Relaxed structures: P41212 TeO2(101) on P-3m1 SrMg2Bi2(10-11)

2 cells of TeO2(101) on 2 of SrMg2Bi2(10-11), with [010] along [1-210]; the film is strained by +0.4% and −0.2% in the plane and −0.1% along its normal. The learned potential PET-MAD placed the film on the substrate, for up to three pairs of terminations. DFT then relaxed up to 6 Å on each side of the interface, with the rest of the substrate held and the rest of the film rigid, and the same atoms of each slab alone.

The interface (24 Bi, 24 Mg, 80 O, 12 Sr and 40 Te atoms), relaxed in r2SCAN+rVV10:
180
Lattice="4.7958 0 0 0 17.9195 0 0 0 56" pbc="T T F"
Mg 2.391 4.413 7.547
Mg 4.789 13.373 7.547
Bi 4.79 5.909 7.837
Bi 2.392 14.869 7.837
Sr 2.394 8.332 8.27
Sr 4.792 17.291 8.27
Bi 2.393 1.739 8.432
Bi 4.791 10.698 8.432
Mg 4.791 3.175 9.316
Mg 2.393 12.134 9.316
Mg 0.001 6.266 10.77
Mg 2.399 15.225 10.77
Bi 2.397 7.78 11.608
Bi 4.795 16.74 11.608
Sr 2.398 1.259 11.909
Sr 0 10.219 11.909
Bi 0 3.685 12.202
Bi 2.398 12.645 12.202
Mg 2.398 5.178 12.983
Mg 0 14.138 12.983
Mg 2.398 8.225 14.514
Mg 0 17.184 14.514
Bi 2.398 0.758 15.296
Bi 0 9.718 15.296
Sr 0 3.184 15.589
Sr 2.398 12.144 15.589
Bi 2.398 5.61 15.882
Bi 0 14.57 15.882
Mg 0 7.103 16.663
Mg 2.398 16.063 16.663
Mg 2.398 1.19 18.195
Mg 0 10.15 18.195
Bi 0 2.683 18.976
Bi 2.398 11.643 18.976
Sr 2.398 5.109 19.269
Sr 0 14.069 19.269
Bi 0 7.535 19.562
Bi 2.398 16.495 19.562
Mg 0 0.069 20.344
Mg 2.398 9.028 20.344
Mg 0 3.115 21.875
Mg 2.398 12.075 21.875
Bi 2.398 4.609 22.656
Bi 0 13.568 22.656
Sr 0.004 7.105 22.85
Sr 2.408 16.02 22.903
Bi 2.441 9.421 23.226
Bi 4.759 0.447 23.267
Mg 2.353 1.92 23.923
Mg 0.058 10.833 23.964
Mg 1.816 5.03 25.483
Mg 0.302 13.723 25.586
Bi 4.196 6.563 26.301
Bi 2.733 15.326 26.578
Bi 1.711 2.348 26.717
Bi 0.421 11.034 26.829
Mg 4.083 3.753 27.256
Mg 2.817 12.437 27.41
Sr 4.15 0.237 27.567
Sr 2.644 8.742 28.386
Te 4.239 14.716 29.133
O 4.026 4.176 29.17
Te 4.748 5.944 29.238
O 3.299 12.999 29.3
O 0.502 17.199 29.421
O 0.439 8.653 29.512
O 3.6 1.353 29.825
O 3.253 6.754 30.097
O 3.26 10.294 30.202
Te 2.361 2.689 30.305
Te 2.068 11.752 30.541
O 3.282 15.57 30.54
O 0.928 14.01 31.094
Te 4.795 17.817 31.095
O 0.899 5.085 31.193
O 1.19 1.419 31.324
Te 4.658 8.96 31.256
O 0.939 10.459 31.729
O 3.066 3.288 31.979
O 1.496 7.853 31.969
O 1.447 16.779 32.038
O 2.914 12.351 32.118
Te 2.058 6.066 32.24
Te 2.068 14.973 32.203
Te 4.525 3.058 33.472
Te 4.521 12.046 33.495
O 0.615 5.83 33.642
O 0.523 14.74 33.646
O 4.003 1.267 33.677
O 3.936 10.257 33.716
O 3.414 7.623 34.216
O 3.422 16.59 34.223
Te 2.358 0.193 34.494
Te 2.356 9.172 34.495
O 3.405 4.008 34.7
O 3.405 12.967 34.7
O 1.006 2.591 35.133
O 1.006 11.551 35.133
Te 4.76 6.395 35.338
Te 4.76 15.354 35.338
O 0.992 7.969 35.584
O 0.992 16.929 35.584
O 1.613 5.362 36.139
O 1.613 14.321 36.139
O 2.916 0.812 36.206
O 2.916 9.772 36.206
Te 2.123 3.531 36.34
Te 2.123 12.491 36.34
Te 4.526 0.538 37.533
Te 4.526 9.498 37.533
O 0.511 3.272 37.666
O 4.013 7.669 37.734
O 0.511 12.232 37.666
O 4.013 16.628 37.734
O 3.388 5.061 38.297
O 3.388 14.021 38.297
Te 2.364 6.637 38.54
Te 2.364 15.597 38.54
O 3.405 1.471 38.742
O 3.405 10.431 38.742
O 1.006 0.055 39.175
O 1.006 9.015 39.175
Te 4.76 3.858 39.38
Te 4.76 12.818 39.38
O 0.992 5.432 39.626
O 0.992 14.392 39.626
O 1.613 2.825 40.181
O 2.916 7.236 40.248
O 1.613 11.785 40.181
O 2.916 16.195 40.248
Te 2.123 0.995 40.382
Te 2.123 9.954 40.382
Te 4.526 6.961 41.575
Te 4.526 15.921 41.575
O 0.511 0.736 41.708
O 0.511 9.695 41.708
O 4.013 5.132 41.775
O 4.013 14.092 41.775
O 3.388 2.525 42.339
O 3.388 11.485 42.339
Te 2.364 4.1 42.582
Te 2.364 13.06 42.582
O 3.405 7.894 42.784
O 3.405 16.854 42.784
O 1.006 6.478 43.217
O 1.006 15.438 43.217
Te 4.76 1.322 43.422
Te 4.76 10.282 43.422
O 1.031 2.878 43.698
O 1.031 11.838 43.698
O 1.609 0.231 44.217
O 1.609 9.191 44.217
O 2.919 4.762 44.275
O 2.919 13.722 44.275
Te 2.146 7.396 44.432
Te 2.146 16.356 44.432
O 3.883 2.6 45.594
Te 4.539 4.343 45.58
O 3.883 11.559 45.594
Te 4.539 13.303 45.58
O 0.589 7.068 45.877
O 0.589 16.028 45.877
O 3.791 0.146 46.478
O 3.791 9.106 46.478
Te 2.416 1.434 46.73
Te 2.416 10.393 46.73
O 3.306 5.18 46.859
O 3.306 14.14 46.859
O 0.854 3.749 47.267
O 0.854 12.709 47.267
Te 0.146 7.696 47.621
Te 0.146 16.656 47.621
O 1.468 0.039 47.959
O 1.468 8.999 47.959
O 2.972 2.448 48.213
O 2.972 11.408 48.213
Te 2.219 4.504 48.341
Te 2.219 13.464 48.341
O 1.361 6.254 48.439
O 1.361 15.214 48.439

The strained slab of P41212 TeO2(101) alone (80 O and 40 Te atoms), relaxed in r2SCAN+rVV10:
120
Lattice="4.7958 0 0 0 17.9195 0 0 0 32" pbc="T T F"
O 3.758 4.214 6.556
Te 4.59 5.968 6.643
O 3.758 13.174 6.556
Te 4.59 14.928 6.643
O 0.543 8.025 6.751
O 0.542 16.985 6.751
O 3.857 1.482 7.02
O 3.857 10.441 7.02
Te 2.539 2.781 7.356
Te 2.539 11.74 7.355
O 3.231 6.704 7.713
O 3.231 15.663 7.713
O 0.908 5.306 8.094
O 0.907 14.266 8.094
Te 0.001 0.085 8.231
Te 0.002 9.044 8.231
O 1.371 1.362 8.477
O 1.373 10.32 8.477
O 2.961 3.403 9.097
O 2.961 12.362 9.096
Te 2.117 6.134 9.391
O 1.464 7.87 9.371
Te 2.116 15.094 9.391
O 1.463 16.83 9.371
Te 4.524 3.071 10.535
Te 4.524 12.03 10.535
O 3.973 1.284 10.722
O 0.499 5.718 10.688
O 3.973 10.244 10.721
O 0.499 14.678 10.688
O 3.403 7.602 11.26
O 3.403 16.562 11.26
Te 2.331 0.191 11.524
Te 2.331 9.151 11.524
O 3.388 3.983 11.742
O 3.388 12.943 11.742
O 0.989 2.567 12.175
O 0.989 11.527 12.175
Te 4.743 6.37 12.38
Te 4.743 15.33 12.38
O 0.975 7.945 12.626
O 0.975 16.904 12.626
O 2.899 0.788 13.248
O 1.596 5.337 13.181
O 2.899 9.748 13.248
O 1.596 14.297 13.181
Te 2.106 3.507 13.382
Te 2.106 12.466 13.382
Te 4.509 0.514 14.575
Te 4.509 9.473 14.575
O 0.494 3.248 14.708
O 0.494 12.207 14.708
O 3.996 7.644 14.775
O 3.996 16.604 14.775
O 3.371 5.037 15.339
O 3.371 13.997 15.339
Te 2.347 6.612 15.582
Te 2.347 15.572 15.582
O 3.388 1.447 15.784
O 3.388 10.407 15.784
O 0.989 0.031 16.217
O 0.989 8.99 16.217
Te 4.743 3.834 16.422
Te 4.743 12.794 16.422
O 0.975 5.408 16.668
O 0.975 14.368 16.668
O 1.596 2.801 17.223
O 1.596 11.761 17.223
O 2.899 7.211 17.29
O 2.899 16.171 17.29
Te 2.106 0.97 17.424
Te 2.106 9.93 17.424
Te 4.509 6.937 18.617
Te 4.509 15.897 18.617
O 0.494 0.711 18.75
O 0.494 9.671 18.75
O 3.996 5.108 18.817
O 3.996 14.068 18.817
O 3.371 2.501 19.381
O 3.371 11.461 19.381
Te 2.347 4.076 19.624
Te 2.347 13.036 19.624
O 3.388 7.87 19.826
O 3.388 16.83 19.826
O 0.989 6.454 20.259
O 0.989 15.414 20.259
Te 4.743 1.298 20.463
Te 4.743 10.257 20.463
O 1.014 2.854 20.74
O 1.014 11.813 20.74
O 1.592 0.207 21.258
O 2.902 4.738 21.317
O 1.592 9.167 21.258
O 2.902 13.698 21.317
Te 2.129 7.372 21.474
Te 2.129 16.331 21.474
O 3.866 2.575 22.636
Te 4.522 4.319 22.621
O 3.866 11.535 22.636
Te 4.522 13.278 22.621
O 0.572 7.044 22.919
O 0.572 16.003 22.919
O 3.774 0.122 23.52
O 3.774 9.082 23.52
Te 2.399 1.409 23.772
Te 2.399 10.369 23.772
O 3.289 5.156 23.901
O 3.289 14.115 23.901
O 0.837 3.724 24.308
O 0.837 12.684 24.308
Te 0.129 7.672 24.663
Te 0.129 16.632 24.663
O 1.451 0.015 25.001
O 1.451 8.975 25.001
O 2.955 2.424 25.255
O 2.955 11.383 25.255
Te 2.202 4.48 25.383
Te 2.202 13.44 25.383
O 1.344 6.23 25.481
O 1.344 15.189 25.481
